Crystal record: MgSbTe2I (C2/m)

This crystal was built from MgSbSe2I (C2/m; itself a constructed crystal) by replacing Se by Te.

Method
Structure relaxed by HSE06 in the program VASP. Also run on that structure: r2SCAN+D3(BJ) (VASP). Relaxed separately: r2SCAN (VASP) and the machine-learned potential PET-OMAD-S.

Computing times, on virtual CPUs of a shared Intel Xeon server
Method | k-points | One run
HSE06 (VASP) | 4×4×2 | not given
r2SCAN (VASP) | 7×7×3 | not given
r2SCAN+D3(BJ) (VASP) | 7×7×3 | not given
TASK (GPAW) | 7×7×3 | 4.4 min on 8 CPUs
DD-r2SCANH (VASP) | 4×4×2 | not given
PET-OMAD-S | n/a | under 1 s on 1 CPU
One run is the wall time to compute the 10-atom cell from scratch, at fixed geometry with those k-points, plus any analysis of its bands, orbitals and charges, which differs between methods. One run of DD-r2SCANH (VASP) leaves out the run for its permittivity. Semilocal runs correct the energies, forces and stresses of HSE06 (VASP) for a coarse k-mesh, and a single run's time leaves them out.

Spin-orbit coupling is left out of the properties listed below, though the crystal holds I, Sb and Te. The formation energy's elemental references include the I2 molecule. The HSE06 k-mesh is coarse, which can put its gap about 0.05 eV off.

Properties
Property | Method and value
Band gap (eV) | HSE06 gives 1.75, r2SCAN gives 1.47, r2SCAN+D3(BJ) gives 1.47
Formation energy (eV/atom) | HSE06 gives −0.630, r2SCAN gives −0.665, PET-OMAD-S gives −0.558
Volume per atom (Å³) | HSE06 gives 33.35, r2SCAN gives 33.57, PET-OMAD-S gives 31.74
Bulk modulus (GPa) | PET-OMAD-S gives 23
Harmonic-mean hole mass (m_e) | r2SCAN gives 0.53

In HSE06 the gap is indirect.

Stability
At 0 K, PET-OMAD-S finds no imaginary vibration in a supercell of 40 atoms.

Structure
Monoclinic, C2/m (No. 12), with a = 14.313 Å, b = 4.233 Å, c = 11.011 Å, β = 90.2°
Mg 2a (0, 0, 0), 2c (0, 0, 1/2)
Te 4i (0.0763, 0, 0.2441), 4i (0.3611, 0, 0.0575)
Sb 4i (0.7074, 0, 0.1810)
I 4i (0.3751, 0, 0.4231)

Sb has 5 Te at 2.80 to 3.35 Å.